Relaxed crystal structures

SmAgPb (P63mc), relaxed in r2SCAN:
{"group": "P6_3mc", "cell": {"a": 4.819, "c": 7.634}, "sites": [["Sm", "2a", 0, 0, 0], ["Ag", "2b", "1/3", "2/3", 0.1861], ["Pb", "2b", "1/3", "2/3", 0.7815]]}

SmRhPb (P-62m), relaxed in r2SCAN:
{"group": "P-62m", "cell": {"a": 7.751, "c": 3.895}, "sites": [["Sm", "3f", 0.5935, 0, 0], ["Pb", "3g", 0.2628, 0, 0.5], ["Rh", "1a", 0, 0, 0], ["Rh", "2d", "1/3", "2/3", 0.5]]}

SmRhBi (Pnma), relaxed in r2SCAN:
{"group": "Pnma", "cell": {"a": 7.371, "b": 4.703, "c": 8.012}, "sites": [["Sm", "4c", 0.0123, 0.25, 0.6995], ["Rh", "4c", 0.2959, 0.25, 0.4195], ["Bi", "4c", 0.1875, 0.25, 0.091]]}

KSmSn (P4/nmm), relaxed in r2SCAN:
{"group": "P4/nmm", "origin": 2, "cell": {"a": 5.561, "c": 8.087}, "sites": [["Sm", "2a", 0.75, 0.25, 0], ["K", "2c", 0.25, 0.25, 0.6246], ["Sn", "2c", 0.25, 0.25, 0.1819]]}

CsSmSn (P4/nmm), relaxed in r2SCAN:
{"group": "P4/nmm", "origin": 2, "cell": {"a": 5.611, "c": 8.749}, "sites": [["Sm", "2a", 0.75, 0.25, 0], ["Cs", "2c", 0.25, 0.25, 0.6244], ["Sn", "2c", 0.25, 0.25, 0.1675]]}

CsSmPb (P4/nmm), relaxed in r2SCAN:
{"group": "P4/nmm", "origin": 2, "cell": {"a": 5.665, "c": 8.746}, "sites": [["Sm", "2a", 0.75, 0.25, 0], ["Cs", "2c", 0.25, 0.25, 0.6229], ["Pb", "2c", 0.25, 0.25, 0.167]]}

RbSmPb (Pnma), relaxed in r2SCAN:
{"group": "Pnma", "cell": {"a": 9.686, "b": 5.479, "c": 8.788}, "sites": [["Rb", "4c", 0.0044, 0.25, 0.6469], ["Sm", "4c", 0.1439, 0.25, 0.0781], ["Pb", "4c", 0.3188, 0.25, 0.3869]]}

BaSmBi (I4/mmm), relaxed in r2SCAN:
{"group": "I4/mmm", "cell": {"a": 5.001, "c": 18.553}, "sites": [["Sm", "4c", 0, 0.5, 0], ["Ba", "4e", 0, 0, 0.324], ["Bi", "4e", 0, 0, 0.1233]]}

SmRhBi (P-62m), relaxed in r2SCAN:
{"group": "P-62m", "cell": {"a": 7.68, "c": 4.04}, "sites": [["Sm", "3f", 0.5999, 0, 0], ["Bi", "3g", 0.2649, 0, 0.5], ["Rh", "1a", 0, 0, 0], ["Rh", "2d", "1/3", "2/3", 0.5]]}

SmIrBi (P-62m), relaxed in r2SCAN:
{"group": "P-62m", "cell": {"a": 7.669, "c": 4.081}, "sites": [["Sm", "3f", 0.5995, 0, 0], ["Bi", "3g", 0.2647, 0, 0.5], ["Ir", "1a", 0, 0, 0], ["Ir", "2d", "1/3", "2/3", 0.5]]}

SmNiBi (F-43m), relaxed in r2SCAN:
{"group": "F-43m", "cell": {"a": 6.528}, "sites": [["Sm", "4a", 0, 0, 0], ["Bi", "4b", 0.5, 0.5, 0.5], ["Ni", "4c", 0.25, 0.25, 0.25]]}

SmNiBi (F-43m), relaxed in PBEsol:
{"group": "F-43m", "cell": {"a": 6.467}, "sites": [["Sm", "4a", 0, 0, 0], ["Bi", "4b", 0.5, 0.5, 0.5], ["Ni", "4c", 0.25, 0.25, 0.25]]}

BaSmPt (P4/nmm), relaxed in r2SCAN:
{"group": "P4/nmm", "origin": 2, "cell": {"a": 5.115, "c": 7.393}, "sites": [["Sm", "2a", 0.75, 0.25, 0], ["Ba", "2c", 0.25, 0.25, 0.6133], ["Pt", "2c", 0.25, 0.25, 0.185]]}

BaSmIr (P4/nmm), relaxed in r2SCAN:
{"group": "P4/nmm", "origin": 2, "cell": {"a": 5.006, "c": 7.273}, "sites": [["Sm", "2a", 0.75, 0.25, 0], ["Ba", "2c", 0.25, 0.25, 0.6153], ["Ir", "2c", 0.25, 0.25, 0.1995]]}

BaSmIr (P-421m), relaxed in r2SCAN:
{"group": "P-42_1m", "cell": {"a": 7.184, "c": 7.201}, "sites": [["Ba", "4e", 0.197, 0.697, 0.3899], ["Sm", "2a", 0, 0, 0], ["Sm", "2c", 0, 0.5, 0.9542], ["Ir", "4e", 0.2688, 0.7688, 0.8106]]}

BaSmIr (Pnma), relaxed in r2SCAN:
{"group": "Pnma", "cell": {"a": 8.726, "b": 4.811, "c": 8.461}, "sites": [["Ba", "4c", 0.052, 0.25, 0.6631], ["Sm", "4c", 0.1378, 0.25, 0.0779], ["Ir", "4c", 0.3132, 0.25, 0.3889]]}

BaSmIr (Pbcm), relaxed in r2SCAN:
{"group": "Pbcm", "cell": {"a": 7.19, "b": 7.322, "c": 7.051}, "sites": [["Ba", "4d", 0.3895, 0.9058, 0.25], ["Sm", "4c", 0.0438, 0.25, 0], ["Ir", "4d", 0.8126, 0.0285, 0.25]]}

BaSmRu (Pbcm), relaxed in PBEsol:
{"group": "Pbcm", "cell": {"a": 6.861, "b": 7.11, "c": 6.918}, "sites": [["Ba", "4d", 0.3981, 0.9152, 0.25], ["Sm", "4c", 0.0378, 0.25, 0], ["Ru", "4d", 0.7914, 0.0129, 0.25]]}

BaSmIr (Pbcm), relaxed in PBEsol:
{"group": "Pbcm", "cell": {"a": 7.036, "b": 7.273, "c": 6.952}, "sites": [["Ba", "4d", 0.389, 0.9067, 0.25], ["Sm", "4c", 0.0463, 0.25, 0], ["Ir", "4d", 0.8113, 0.031, 0.25]]}

SrSmIr (Pnma), relaxed in r2SCAN:
{"group": "Pnma", "cell": {"a": 8.136, "b": 4.613, "c": 8.872}, "sites": [["Sr", "4c", 0.0258, 0.25, 0.6692], ["Sm", "4c", 0.1448, 0.25, 0.0708], ["Ir", "4c", 0.2942, 0.25, 0.3873]]}

SrSmIr (Pbcm), relaxed in r2SCAN:
{"group": "Pbcm", "cell": {"a": 6.957, "b": 7.354, "c": 6.921}, "sites": [["Sr", "4d", 0.3948, 0.9006, 0.25], ["Sm", "4c", 0.0504, 0.25, 0], ["Ir", "4d", 0.8101, 0.0328, 0.25]]}

SrSmIr (Cmcm), relaxed in r2SCAN:
{"group": "Cmcm", "cell": {"a": 3.878, "b": 22.889, "c": 4.291}, "sites": [["Sr", "4c", 0, 0.1788, 0.25], ["Sm", "4c", 0, 0.4394, 0.25], ["Ir", "4c", 0, 0.0438, 0.25]]}
